Relaxed surfaces of CsKPtTe3 (P-1)

Miller indices refer to the conventional cell with roughly a = 7.0 Å, b = 8.9 Å, c = 7.5 Å, alpha = 90.0°, beta = 100.3°, gamma = 96.0°. A slab's termination, or an adsorbate's site, needn't be the most stable one. Unless it was free, the lattice is the bulk crystal's, which may come from another functional.

A (100) slab (4 Cs, 4 K, 4 Pt and 12 Te atoms), relaxed in r2SCAN+rVV10:
24
Lattice="7.4798 0 0 0.2298 8.9458 0 0 0 27.3217" pbc="T T F"
K 1.61 2.262 8.376
Te 5.728 0.837 8.51
Te 5.721 3.672 8.569
Cs 3.479 6.789 8.652
Te 7.285 6.706 8.856
Pt 7.533 4.465 10.252
Pt 7.665 8.927 10.272
Te 0.356 2.226 11.653
Cs 4.207 2.084 11.805
Te 1.972 5.226 11.811
Te 1.929 8.059 11.986
K 6.012 6.682 12.32
K 0.392 1.233 15.002
Te 4.706 8.802 15.335
Te 4.433 2.689 15.511
Cs 2.197 5.831 15.517
Te 6.049 5.689 15.669
Pt 6.351 3.45 17.07
Pt 6.449 7.934 17.05
Te 6.6 1.209 18.466
Cs 2.926 1.126 18.669
Te 0.684 4.243 18.753
Te 0.677 7.078 18.812
K 4.795 5.653 18.946

A (010) slab (8 Cs, 8 K, 8 Pt and 24 Te atoms), relaxed in r2SCAN+rVV10:
48
Lattice="7.4798 0 0 2.6096 13.7799 0 0 0 34.0703" pbc="T T F"
Pt 2.921 12.858 8.615
Te 4.86 11.462 9.218
Te 3.35 4.663 9.349
Te 6.968 0.886 10.107
K 7.158 4.449 10.182
Cs 3.197 1.15 10.324
Te 8.027 7.77 10.364
Cs 4.264 8.036 10.511
K 8.374 11.231 10.624
Te 4.239 11.779 12.031
Te 2.844 4.831 12.054
Pt 10.009 13.752 12.529
Pt 8.763 6.822 12.737
Te 5.816 1.928 13.162
Te 7.166 8.815 13.16
K 1.699 2.4 14.53
Cs 5.556 5.638 14.718
K 2.962 9.256 14.73
Cs 6.817 12.515 14.803
Te 3.006 12.774 14.919
Te 1.726 5.878 15.151
Te 5.706 2.058 16.011
Te 6.896 8.979 16.085
Pt 0.219 0.675 16.931
Pt 8.795 7.554 17.139
Te 4.728 13.029 17.985
Te 3.309 6.17 18.06
Te 7.288 2.351 18.919
Te 8.618 9.234 19.152
Cs 4.807 9.493 19.268
K 8.662 12.752 19.34
Cs 3.458 2.59 19.352
K 7.316 5.828 19.54
Te 3.199 6.301 20.909
Te 4.458 13.193 20.91
Pt 7.731 1.406 21.333
Pt 1.615 8.256 21.541
Te 6.17 3.398 22.016
Te 7.385 10.229 22.039
K 3.25 10.777 23.446
Cs 4.75 0.192 23.559
Te 0.988 0.459 23.706
Cs 5.817 7.078 23.746
K 1.856 3.779 23.888
Te 2.046 7.343 23.963
Te 5.665 3.566 24.722
Te 6.764 10.546 24.853
Pt 8.703 9.151 25.455
